Relaxed structures from a DFT study of these cases, among others:
- the reaction Ga(NMe2)2* + F* + HNMe2(g) → Ga(NMe2)3* + HF(g) at a top Ga atom (originally bonded to 3 F and 2 O) on fluorinated β-Ga2O3(010), with 11.6 F per nm²
- the reaction Ga(NMe2)3* → Ga vacancy + Ga(NMe2)3(g) at a top Ga atom (originally bonded to 3 F and 2 O) on fluorinated β-Ga2O3(010), with 11.6 F per nm²
- the reaction Ga* + 3 F* → Ga vacancy + GaF3(g) at a top Ga atom (originally bonded to 3 F and 2 O) on fluorinated β-Ga2O3(010), with 11.6 F per nm²
- the reaction Ga* + 3 F* + 3 HNMe2(g) → Ga vacancy + Ga(NMe2)3(g) + 3 HF(g) at a top Ga atom (originally bonded to 3 F and 2 O) on fluorinated β-Ga2O3(010), with 11.6 F per nm²
- the vacancy left by removing a top Ga atom (originally bonded to 3 F and 2 O) and 3 F on fluorinated β-Ga2O3(010), with 11.6 F per nm²
- gaseous Ga(NMe2)3
- the reaction Ga(NMe2)2* + F* + Ga(NMe2)3(g) → Ga(NMe2)3* + GaF(NMe2)2(g) at a top Ga atom (originally bonded to 3 F and 2 O) on fluorinated β-Ga2O3(010), with 11.6 F per nm²
- the reaction Ga* + 3 F* + 2 Ga(NMe2)3(g) → Ga vacancy + 3 GaF(NMe2)2(g) at a top Ga atom (originally bonded to 3 F and 2 O) on fluorinated β-Ga2O3(010), with 11.6 F per nm²

They can include metastable forms and reference structures, such as a clean host or a free molecule. Learned potentials proposed many of the starting structures, and made any amorphous part.

A slab (C6F29Ga48H18N3O56), relaxed in r2SCAN+rVV10 with the first 48 atoms held:
160
Lattice="11.595 0 0 -2.9132 11.8541 0 0 0 30" pbc="T T F"
F 0.421 1.846 6.002
F 6.207 1.847 6.006
F 2.45 10.017 6.001
F 8.243 10.016 6
F 1.438 5.93 6.186
F 7.235 5.929 6.186
F 4.337 5.929 6.371
F 10.134 5.93 6.371
Ga 0.072 5.023 7.224
Ga 5.868 5.022 7.224
Ga 2.802 6.839 7.224
Ga 8.6 6.838 7.224
F 1.545 0.019 7.572
F 7.342 0.02 7.572
Ga 1.18 1.976 7.566
Ga 6.975 1.976 7.567
O 1.456 3.825 7.609
F 4.438 3.794 7.647
O 7.253 3.825 7.608
F 10.237 3.793 7.646
O 1.418 8.035 7.608
O 7.216 8.034 7.609
F -1.565 8.067 7.646
F 4.232 8.066 7.645
Ga 1.692 9.885 7.566
Ga 7.489 9.884 7.566
F 1.327 11.842 7.574
F 7.126 11.844 7.573
O 0.003 5.939 8.832
O 2.871 5.923 8.832
O 5.801 5.938 8.832
O 8.669 5.922 8.832
O 2.711 2.022 8.922
O 8.508 2.022 8.923
Ga 2.882 4.02 8.894
Ga 8.68 4.019 8.893
Ga -0.009 7.841 8.893
Ga 5.79 7.84 8.894
O 0.161 9.838 8.921
O 5.959 9.839 8.92
Ga 4.268 1.071 9.055
Ga 10.066 1.071 9.054
O 0.104 1.823 9.086
O 5.9 1.823 9.087
O 2.77 10.037 9.085
O 8.567 10.038 9.085
Ga -1.396 10.79 9.053
Ga 4.402 10.79 9.053
Ga -0.035 4.848 10.314
Ga 5.751 4.86 10.332
Ga 2.911 7.019 10.314
Ga 8.716 7.004 10.324
O 4.154 3.966 10.393
O 9.952 3.961 10.379
O -1.287 7.893 10.378
O 4.525 7.89 10.378
Ga 7.111 1.856 10.549
O 7.325 3.845 10.486
O 1.538 3.851 10.468
O 1.333 8.006 10.457
O 7.145 8.008 10.487
O 10.064 0.049 10.576
O 4.274 0.075 10.594
Ga 1.353 1.865 10.566
Ga 1.528 10.016 10.555
Ga 7.346 9.994 10.573
O -1.399 11.81 10.589
O 4.412 11.803 10.592
Ga 2.967 4.075 11.908
Ga 8.774 4.075 11.879
O 0.013 5.87 11.857
O 5.846 5.869 11.891
O 2.84 5.996 11.859
O 8.601 5.979 11.875
Ga -0.098 7.799 11.891
Ga 5.697 7.796 11.894
O 2.777 2.089 12.032
O 8.593 2.074 11.978
O 0.082 9.779 11.953
O 5.907 9.776 11.997
Ga 10.184 1.075 12.091
O 5.959 1.947 12.114
O 0.17 1.976 12.093
O 2.733 9.836 12.052
O 8.518 9.929 12.111
Ga 4.314 10.747 12.109
Ga -1.459 10.802 12.139
Ga 4.335 1.03 12.215
Ga 7.3 1.823 13.448
O 4.174 4.055 13.448
O 9.956 4.062 13.411
Ga 5.788 4.849 13.414
Ga -0.012 4.856 13.378
Ga 8.634 6.999 13.399
Ga 2.837 7.058 13.357
O -1.349 7.78 13.387
O 4.487 7.784 13.391
O 1.566 3.952 13.469
O 1.252 7.936 13.469
Ga 1.457 10.046 13.527
O 10.085 0.046 13.606
Ga 1.441 1.914 13.577
O 7.327 3.869 13.561
O 7.106 7.975 13.568
Ga 7.289 9.995 13.598
O 4.34 11.79 13.646
O 1.44 0.015 13.652
O 4.303 0.004 13.656
F 2.727 5.993 14.838
O 0.118 9.713 14.82
F 2.934 9.681 14.845
F -0.146 2.064 14.904
O 8.475 2.082 14.895
Ga 2.982 4.029 14.901
Ga 8.788 3.965 14.885
F 0.034 5.909 14.879
F 5.889 5.934 14.894
F 8.561 5.923 14.887
Ga -0.191 7.882 14.855
Ga 5.61 7.898 14.89
O 5.919 9.764 14.904
F 8.786 9.977 14.962
H 5.179 1.844 15.074
O 2.525 2.225 15.081
Ga 9.936 1.041 15.154
Ga 4.417 10.752 15.198
Ga -1.153 10.937 15.214
C 5.522 2.152 16.076
H 5.586 3.256 16.109
H 6.534 1.768 16.241
F 4.815 7.799 16.44
H 0.724 3.771 16.488
F 9.465 4.033 16.491
F 3.622 4.328 16.511
F -0.884 7.782 16.463
F 9.992 0.095 16.6
F 4.138 11.492 16.733
Ga 2.797 1.701 16.882
H 1.268 10.889 16.867
N -0.753 11.587 16.965
N 4.649 1.599 17.078
H 0.103 9.712 17.548
C 0.387 10.763 17.489
C 0.909 3.776 17.566
H 0.22 0.254 17.67
H 1.484 4.679 17.818
H -2.294 10.379 17.822
C -1.907 11.399 17.892
N 1.568 2.557 17.982
H -0.078 3.859 18.035
C 5.198 1.802 18.406
H 6.192 1.343 18.474
H 0.625 11.126 18.491
H 5.297 2.868 18.666
H -1.563 11.568 18.913
H 4.566 1.333 19.163
C 1.787 2.541 19.412
H 2.273 1.615 19.729
H 2.418 3.379 19.752
H 0.832 2.614 19.949

A slab (C6F29Ga48H18N3O56), relaxed in r2SCAN+rVV10 with the first 48 atoms held:
160
Lattice="11.595 0 0 -2.9132 11.8541 0 0 0 30" pbc="T T F"
F 0.421 1.846 6.002
F 6.207 1.847 6.006
F 2.45 10.017 6.001
F 8.243 10.016 6
F 1.438 5.93 6.186
F 7.235 5.929 6.186
F 4.337 5.929 6.371
F 10.134 5.93 6.371
Ga 0.072 5.023 7.224
Ga 5.868 5.022 7.224
Ga 2.802 6.839 7.224
Ga 8.6 6.838 7.224
F 1.545 0.019 7.572
F 7.342 0.02 7.572
Ga 1.18 1.976 7.566
Ga 6.975 1.976 7.567
O 1.456 3.825 7.609
F 4.438 3.794 7.647
O 7.253 3.825 7.608
F 10.237 3.793 7.646
O 1.418 8.035 7.608
O 7.216 8.034 7.609
F -1.565 8.067 7.646
F 4.232 8.066 7.645
Ga 1.692 9.885 7.566
Ga 7.489 9.884 7.566
F 1.327 11.842 7.574
F 7.126 11.844 7.573
O 0.003 5.939 8.832
O 2.871 5.923 8.832
O 5.801 5.938 8.832
O 8.669 5.922 8.832
O 2.711 2.022 8.922
O 8.508 2.022 8.923
Ga 2.882 4.02 8.894
Ga 8.68 4.019 8.893
Ga -0.009 7.841 8.893
Ga 5.79 7.84 8.894
O 0.161 9.838 8.921
O 5.959 9.839 8.92
Ga 4.268 1.071 9.055
Ga 10.066 1.071 9.054
O 0.104 1.823 9.086
O 5.9 1.823 9.087
O 2.77 10.037 9.085
O 8.567 10.038 9.085
Ga -1.396 10.79 9.053
Ga 4.402 10.79 9.053
Ga -0.031 4.85 10.317
Ga 5.748 4.86 10.334
Ga 2.911 7.011 10.324
Ga 8.713 7.009 10.32
O 4.153 3.964 10.389
O 9.953 3.97 10.379
O -1.284 7.89 10.38
O 4.523 7.889 10.38
Ga 7.116 1.862 10.543
O 1.54 3.85 10.463
O 7.327 3.85 10.485
O 1.333 8 10.461
O 7.142 8.012 10.485
O 4.278 0.075 10.594
O 10.061 0.051 10.578
Ga 1.355 1.862 10.565
Ga 1.525 10.015 10.555
Ga 7.341 9.996 10.572
O -1.395 11.807 10.585
O 4.416 11.809 10.581
Ga 2.964 4.062 11.909
Ga 8.778 4.09 11.88
O 0.014 5.858 11.869
O 5.837 5.871 11.892
O 2.842 5.985 11.868
O 8.594 5.99 11.872
Ga -0.094 7.791 11.895
Ga 5.689 7.797 11.903
O 2.779 2.074 12.034
O 8.61 2.084 11.97
O 0.083 9.778 11.954
O 5.897 9.779 11.995
Ga 10.196 1.072 12.1
O 5.973 1.946 12.106
O 0.174 1.979 12.076
O 2.726 9.841 12.052
O 8.508 9.944 12.11
Ga -1.461 10.8 12.133
Ga 4.306 10.751 12.092
Ga 4.348 1.033 12.218
Ga 7.332 1.828 13.425
O 4.193 3.998 13.416
O 9.933 4.085 13.428
Ga -0.003 4.818 13.382
Ga 5.774 4.852 13.417
Ga 2.829 7.014 13.391
Ga 8.627 7.022 13.388
O -1.352 7.798 13.38
O 4.467 7.775 13.401
O 1.587 3.93 13.464
O 1.262 7.932 13.484
Ga 1.455 10.057 13.528
O 1.425 0.02 13.644
O 10.075 0.064 13.63
Ga 1.443 1.923 13.588
O 7.315 3.872 13.559
O 7.092 7.995 13.551
Ga 7.265 10.013 13.593
O 4.344 11.802 13.612
O 4.317 0.017 13.667
F -0.204 2.159 14.76
Ga -0.186 7.883 14.845
O 0.098 9.722 14.8
O 8.45 2.088 14.914
Ga 3.071 3.936 14.929
Ga 8.744 3.986 14.891
F 0.01 5.914 14.855
F 2.715 5.915 14.853
F 5.928 5.964 14.868
F 8.572 5.958 14.877
Ga 5.598 7.906 14.891
F 2.927 9.71 14.864
O 5.9 9.774 14.91
F 8.762 9.94 14.947
Ga 9.949 1.092 15.181
O 2.465 2.199 15.181
Ga 4.413 10.788 15.173
Ga -1.203 10.914 15.189
H 1.041 4.217 16.283
F 4.132 4.316 16.269
F 4.805 7.797 16.442
F -0.8 7.793 16.488
F 10.1 0.09 16.584
H 5.044 1.477 16.6
F 9.221 4.082 16.564
H 1.238 11.338 16.602
F 4.111 11.699 16.61
N -0.865 11.555 16.947
Ga 2.155 1.734 17.057
C 0.66 4.009 17.292
H -0.321 4.487 17.34
C 0.488 11.026 17.326
H 0.458 9.937 17.37
N 0.547 2.571 17.507
H 5.536 2.884 17.543
C 5.018 1.92 17.597
H 8.751 11.317 17.702
H -1.786 9.902 17.92
C -1.836 10.994 17.934
H 1.327 4.518 18.006
N 3.659 2.082 18.066
H 5.599 1.262 18.26
H 0.748 11.441 18.299
H 10.443 2.773 18.709
C -0.157 2.316 18.755
H -0.293 1.249 18.919
H 3.925 3.996 18.935
H -1.553 11.34 18.931
C 3.571 2.987 19.191
H 2.543 3.064 19.549
H 0.352 2.737 19.639
H 4.186 2.624 20.027

A slab (C6F29Ga48H18N3O56), relaxed in r2SCAN+rVV10 with the first 48 atoms held:
160
Lattice="11.595 0 0 -2.9132 11.8541 0 0 0 30" pbc="T T F"
F 0.421 1.846 6.002
F 6.207 1.847 6.006
F 2.45 10.017 6.001
F 8.243 10.016 6
F 1.438 5.93 6.186
F 7.235 5.929 6.186
F 4.337 5.929 6.371
F 10.134 5.93 6.371
Ga 0.072 5.023 7.224
Ga 5.868 5.022 7.224
Ga 2.802 6.839 7.224
Ga 8.6 6.838 7.224
F 1.545 0.019 7.572
F 7.342 0.02 7.572
Ga 1.18 1.976 7.566
Ga 6.975 1.976 7.567
O 1.456 3.825 7.609
F 4.438 3.794 7.647
O 7.253 3.825 7.608
F 10.237 3.793 7.646
O 1.418 8.035 7.608
O 7.216 8.034 7.609
F -1.565 8.067 7.646
F 4.232 8.066 7.645
Ga 1.692 9.885 7.566
Ga 7.489 9.884 7.566
F 1.327 11.842 7.574
F 7.126 11.844 7.573
O 0.003 5.939 8.832
O 2.871 5.923 8.832
O 5.801 5.938 8.832
O 8.669 5.922 8.832
O 2.711 2.022 8.922
O 8.508 2.022 8.923
Ga 2.882 4.02 8.894
Ga 8.68 4.019 8.893
Ga -0.009 7.841 8.893
Ga 5.79 7.84 8.894
O 0.161 9.838 8.921
O 5.959 9.839 8.92
Ga 4.268 1.071 9.055
Ga 10.066 1.071 9.054
O 0.104 1.823 9.086
O 5.9 1.823 9.087
O 2.77 10.037 9.085
O 8.567 10.038 9.085
Ga -1.396 10.79 9.053
Ga 4.402 10.79 9.053
Ga -0.028 4.843 10.317
Ga 5.758 4.853 10.328
Ga 2.907 7.008 10.323
Ga 8.707 7.007 10.322
O 4.154 3.977 10.398
O 9.954 3.975 10.377
O -1.285 7.889 10.376
O 4.516 7.884 10.371
O 1.545 3.85 10.47
O 7.333 3.854 10.473
O 1.333 8.006 10.461
O 7.133 8.005 10.468
Ga 1.527 10.014 10.548
O 4.27 0.075 10.609
O 10.063 0.062 10.583
Ga 1.349 1.862 10.554
Ga 7.126 1.86 10.567
Ga 7.329 10.004 10.56
O -1.393 11.8 10.584
O 4.409 11.804 10.585
Ga 2.991 4.077 11.933
Ga 8.778 4.082 11.889
O 0.054 5.861 11.863
O 5.847 5.862 11.883
O 2.817 5.99 11.87
O 8.601 5.995 11.872
Ga -0.104 7.776 11.886
Ga 5.695 7.787 11.883
O 2.801 2.08 11.977
O 8.582 2.103 11.982
O 0.082 9.775 11.965
O 5.891 9.778 11.971
O 2.713 9.885 12.04
Ga 10.158 1.099 12.111
O 0.173 1.971 12.068
O 5.952 1.979 12.089
O 8.503 9.881 12.076
Ga -1.492 10.763 12.115
Ga 4.313 10.768 12.12
Ga 4.362 1.067 12.194
O 4.473 7.782 13.349
O 9.999 4.126 13.391
Ga 0.058 4.839 13.387
Ga 5.807 4.862 13.421
Ga 2.836 7.03 13.383
Ga 8.619 7.02 13.395
O -1.342 7.765 13.383
Ga 1.485 1.884 13.527
O 1.613 3.887 13.508
O 4.166 4.138 13.502
O 1.249 7.947 13.483
O 7.07 7.974 13.543
Ga 1.437 9.937 13.517
O 7.29 0.012 13.594
O 10.133 0.009 13.59
Ga 7.224 1.908 13.559
O 7.375 3.919 13.562
Ga 7.229 9.967 13.556
O -1.47 11.849 13.599
O 1.446 11.811 13.67
F 3.001 9.687 14.698
O 2.972 1.995 14.775
F 5.736 1.996 14.849
O 8.667 2.117 14.837
F -0.073 2.164 14.799
F 8.808 9.745 14.832
O 5.798 9.781 14.843
Ga 8.891 3.975 14.878
F 0.094 5.929 14.859
F 5.898 5.977 14.883
F 8.597 5.955 14.888
F 2.874 6.118 14.919
Ga -0.217 7.918 14.862
Ga 5.53 7.939 14.871
O 0.045 9.778 14.852
Ga 3.006 3.879 14.981
Ga 10.059 0.932 15.192
Ga -1.381 10.995 15.234
Ga 4.43 10.998 15.23
Ga 4.25 0.696 15.404
F 11.437 0.028 16.092
F 8.805 0.012 16.275
H 6.535 3.833 16.263
H 2.51 4.235 16.368
F -0.716 7.756 16.536
F 4.962 7.766 16.528
N 3.022 11.686 16.464
N 2.61 0.013 16.636
H 1.684 1.942 16.636
F 9.343 4.116 16.567
H 6.882 1.705 16.837
H 2.193 9.738 16.804
C 5.972 4.272 17.085
C 2.041 1.199 17.334
H 0.19 9.888 17.301
C 2.779 10.486 17.325
C 6.454 0.878 17.389
N 4.897 3.711 17.437
H 6.385 5.168 17.559
H 3.736 10.031 17.609
C -0.232 10.809 17.685
H 7.225 0.452 18.033
H 1.212 0.886 17.97
H 5.637 1.25 18.013
H 2.816 1.647 17.964
H -1.247 10.598 18.04
H 2.279 10.782 18.244
H 3.142 4.431 18.297
H 0.339 11.164 18.544
C 4.189 4.282 18.567
H 4.61 5.235 18.902
H 4.213 3.564 19.391

A slab (C6F29Ga48H18N3O56), relaxed in r2SCAN+rVV10 with the first 48 atoms held:
160
Lattice="11.595 0 0 -2.9132 11.8541 0 0 0 30" pbc="T T F"
F 0.421 1.846 6.002
F 6.207 1.847 6.006
F 2.45 10.017 6.001
F 8.243 10.016 6
F 1.438 5.93 6.186
F 7.235 5.929 6.186
F 4.337 5.929 6.371
F 10.134 5.93 6.371
Ga 0.072 5.023 7.224
Ga 5.868 5.022 7.224
Ga 2.802 6.839 7.224
Ga 8.6 6.838 7.224
F 1.545 0.019 7.572
F 7.342 0.02 7.572
Ga 1.18 1.976 7.566
Ga 6.975 1.976 7.567
O 1.456 3.825 7.609
F 4.438 3.794 7.647
O 7.253 3.825 7.608
F 10.237 3.793 7.646
O 1.418 8.035 7.608
O 7.216 8.034 7.609
F -1.565 8.067 7.646
F 4.232 8.066 7.645
Ga 1.692 9.885 7.566
Ga 7.489 9.884 7.566
F 1.327 11.842 7.574
F 7.126 11.844 7.573
O 0.003 5.939 8.832
O 2.871 5.923 8.832
O 5.801 5.938 8.832
O 8.669 5.922 8.832
O 2.711 2.022 8.922
O 8.508 2.022 8.923
Ga 2.882 4.02 8.894
Ga 8.68 4.019 8.893
Ga -0.009 7.841 8.893
Ga 5.79 7.84 8.894
O 0.161 9.838 8.921
O 5.959 9.839 8.92
Ga 4.268 1.071 9.055
Ga 10.066 1.071 9.054
O 0.104 1.823 9.086
O 5.9 1.823 9.087
O 2.77 10.037 9.085
O 8.567 10.038 9.085
Ga -1.396 10.79 9.053
Ga 4.402 10.79 9.053
Ga -0.028 4.844 10.317
Ga 5.758 4.854 10.328
Ga 2.907 7.008 10.323
Ga 8.707 7.007 10.322
O 4.154 3.977 10.397
O 9.954 3.975 10.377
O -1.286 7.888 10.377
O 4.516 7.884 10.371
O 1.545 3.851 10.471
O 7.333 3.855 10.473
O 1.332 8.006 10.461
O 7.133 8.004 10.469
Ga 1.527 10.014 10.548
O 4.27 0.075 10.609
O 10.063 0.061 10.583
Ga 1.349 1.862 10.554
Ga 7.126 1.86 10.568
Ga 7.329 10.004 10.56
O -1.394 11.8 10.584
O 4.409 11.804 10.585
Ga 2.99 4.077 11.93
Ga 8.778 4.082 11.889
O 0.054 5.86 11.863
O 5.846 5.862 11.883
O 2.817 5.99 11.869
O 8.601 5.995 11.872
Ga -0.104 7.776 11.886
Ga 5.695 7.787 11.882
O 2.8 2.08 11.976
O 8.582 2.103 11.983
O 0.082 9.774 11.965
O 5.891 9.778 11.971
O 2.713 9.884 12.04
Ga 10.158 1.099 12.11
O 0.173 1.972 12.068
O 5.952 1.979 12.089
O 8.502 9.88 12.076
Ga -1.493 10.763 12.115
Ga 4.313 10.768 12.12
Ga 4.362 1.068 12.193
O 4.473 7.782 13.349
O 10 4.126 13.392
Ga 0.058 4.84 13.388
Ga 5.808 4.861 13.42
Ga 2.836 7.03 13.382
Ga 8.619 7.019 13.396
O -1.341 7.763 13.384
Ga 1.484 1.884 13.527
O 1.613 3.887 13.51
O 4.167 4.137 13.497
O 1.249 7.947 13.483
O 7.069 7.973 13.544
Ga 1.436 9.937 13.517
O 7.288 0.013 13.594
O 10.132 0.009 13.59
Ga 7.223 1.909 13.56
O 7.376 3.92 13.561
Ga 7.228 9.967 13.556
O -1.472 11.849 13.599
O 1.446 11.811 13.669
F 2.999 9.688 14.7
O 2.972 1.994 14.774
F 5.734 2.002 14.847
O 8.668 2.117 14.836
F -0.074 2.164 14.8
F 8.808 9.745 14.832
O 5.797 9.781 14.842
Ga 8.891 3.974 14.878
F 0.096 5.929 14.862
F 5.895 5.974 14.884
F 8.595 5.955 14.89
F 2.872 6.116 14.917
Ga -0.217 7.918 14.862
Ga 5.53 7.938 14.872
O 0.044 9.778 14.851
Ga 3.008 3.879 14.975
Ga 10.059 0.932 15.192
Ga -1.382 10.996 15.234
Ga 4.429 10.999 15.229
Ga 4.25 0.695 15.403
F 11.437 0.028 16.093
F 8.804 0.01 16.275
H 6.538 3.841 16.314
H 2.54 4.232 16.371
F -0.715 7.757 16.537
F 4.964 7.764 16.529
N 3.021 11.693 16.461
N 2.61 0.011 16.637
H 1.699 1.945 16.638
F 9.346 4.118 16.566
H 6.88 1.715 16.828
H 2.193 9.746 16.807
C 5.966 4.294 17.123
C 2.046 1.198 17.337
H 0.184 9.884 17.299
C 2.777 10.497 17.326
C 6.453 0.889 17.383
N 4.898 3.728 17.488
H 6.363 5.21 17.571
H 3.734 10.045 17.615
C -0.236 10.805 17.684
H 7.225 0.466 18.027
H 1.211 0.888 17.966
H 5.636 1.262 18.005
H 2.82 1.639 17.973
H -1.252 10.597 18.038
H 2.274 10.797 18.242
H 3.131 4.466 18.307
H 0.335 11.157 18.544
C 4.175 4.328 18.594
H 4.591 5.291 18.908
H 4.19 3.633 19.438

A slab (C6F29Ga48H18N3O56), relaxed in r2SCAN+rVV10 with the first 48 atoms held:
160
Lattice="11.595 0 0 -2.9132 11.8541 0 0 0 30" pbc="T T F"
F 0.421 1.846 6.002
F 6.207 1.847 6.006
F 2.45 10.017 6.001
F 8.243 10.016 6
F 1.438 5.93 6.186
F 7.235 5.929 6.186
F 4.337 5.929 6.371
F 10.134 5.93 6.371
Ga 0.072 5.023 7.224
Ga 5.868 5.022 7.224
Ga 2.802 6.839 7.224
Ga 8.6 6.838 7.224
F 1.545 0.019 7.572
F 7.342 0.02 7.572
Ga 1.18 1.976 7.566
Ga 6.975 1.976 7.567
O 1.456 3.825 7.609
F 4.438 3.794 7.647
O 7.253 3.825 7.608
F 10.237 3.793 7.646
O 1.418 8.035 7.608
O 7.216 8.034 7.609
F -1.565 8.067 7.646
F 4.232 8.066 7.645
Ga 1.692 9.885 7.566
Ga 7.489 9.884 7.566
F 1.327 11.842 7.574
F 7.126 11.844 7.573
O 0.003 5.939 8.832
O 2.871 5.923 8.832
O 5.801 5.938 8.832
O 8.669 5.922 8.832
O 2.711 2.022 8.922
O 8.508 2.022 8.923
Ga 2.882 4.02 8.894
Ga 8.68 4.019 8.893
Ga -0.009 7.841 8.893
Ga 5.79 7.84 8.894
O 0.161 9.838 8.921
O 5.959 9.839 8.92
Ga 4.268 1.071 9.055
Ga 10.066 1.071 9.054
O 0.104 1.823 9.086
O 5.9 1.823 9.087
O 2.77 10.037 9.085
O 8.567 10.038 9.085
Ga -1.396 10.79 9.053
Ga 4.402 10.79 9.053
Ga -0.036 4.847 10.326
Ga 5.738 4.854 10.327
Ga 8.714 7.011 10.315
O 1.532 3.854 10.447
O 4.134 3.989 10.415
O 9.943 3.973 10.378
Ga 2.915 6.986 10.35
O -1.287 7.905 10.371
O 4.514 7.894 10.374
O 7.318 3.855 10.482
O 1.346 7.998 10.457
O 7.145 8.021 10.489
Ga 1.528 10.004 10.536
O 10.052 0.039 10.573
O 4.273 0.058 10.585
Ga 1.349 1.859 10.552
Ga 7.122 1.869 10.565
Ga 7.359 9.994 10.583
O -1.397 11.793 10.589
O 4.422 11.816 10.573
Ga 8.779 4.069 11.894
O 0.015 5.889 11.863
O 5.857 5.909 11.861
O 2.859 5.989 11.913
O 8.622 5.997 11.867
Ga -0.083 7.793 11.87
Ga 5.664 7.823 11.894
O 0.112 9.772 11.946
O 0.122 1.968 12.03
O 2.787 2.082 11.972
O 8.561 2.078 11.998
Ga 2.93 4.075 11.971
O 5.916 9.786 12.012
O 2.775 9.876 12.018
Ga 10.136 1.077 12.087
O 5.945 1.925 12.084
O 8.527 9.921 12.137
Ga 4.354 10.798 12.1
Ga 4.33 1.049 12.159
Ga -1.447 10.794 12.163
O 1.553 3.901 13.379
O 4.27 4.027 13.439
O 10.008 4.08 13.394
Ga 0.049 4.876 13.404
Ga 5.847 4.906 13.376
Ga 8.653 7.036 13.365
O 4.482 7.783 13.412
O -1.348 7.869 13.371
Ga 1.377 2.001 13.505
O 7.392 3.929 13.504
Ga 2.861 6.923 13.504
O 1.293 7.923 13.478
Ga 1.565 9.92 13.468
O 10.117 0.045 13.62
O 1.431 0.057 13.605
Ga 7.155 1.888 13.567
O 7.122 8 13.592
Ga 7.311 9.997 13.622
O 1.381 11.814 13.627
O 4.335 11.827 13.631
F 5.7 2.179 14.847
Ga 8.847 3.967 14.847
F 8.597 5.939 14.842
Ga -0.192 8.041 14.808
O 0.245 9.866 14.798
O 2.722 1.859 14.87
F -0.097 2.14 14.882
O 8.51 2.107 14.902
F 5.934 5.945 14.884
F -0.01 6.005 14.867
Ga 5.611 7.908 14.891
F 3.001 9.695 14.863
O 5.932 9.794 14.924
Ga -0.102 11.777 14.864
Ga 4.009 3.099 15.015
F 2.84 6.032 15.017
Ga 9.989 1.087 15.134
F 8.81 9.794 15.179
Ga 4.456 10.822 15.179
F 9.566 4.09 16.444
F 5.012 7.808 16.529
F 10.188 0.175 16.596
F 4.239 3.816 16.575
H 8.878 7.273 16.711
N -0.773 8.134 16.653
F 4.066 11.642 16.654
Ga -1.734 9.91 16.793
N -0.574 11.522 16.77
H 1.366 10.642 16.934
H 0.651 0.941 16.984
H -1.399 6.126 17.005
H 1.275 8.617 17.04
H 7.009 9.453 17.144
C -1.745 7.142 17.182
H 2.215 1.703 17.348
C 1.625 0.79 17.434
H 4.18 0.475 17.452
H 0.801 6.966 17.465
C 0.475 8.009 17.461
C 0.745 11.367 17.452
C 7.38 9.432 18.167
N 8.743 9.909 18.229
H 9.729 7.309 18.255
H 1.475 0.553 18.489
H 0.291 8.32 18.493
H 0.617 11.06 18.493
H 7.271 8.407 18.558
H 6.717 10.082 18.753
C -2.321 9.928 19.571
H -1.285 10.282 19.59
H 9.259 8.934 20.052
H 8.69 10.601 20.215
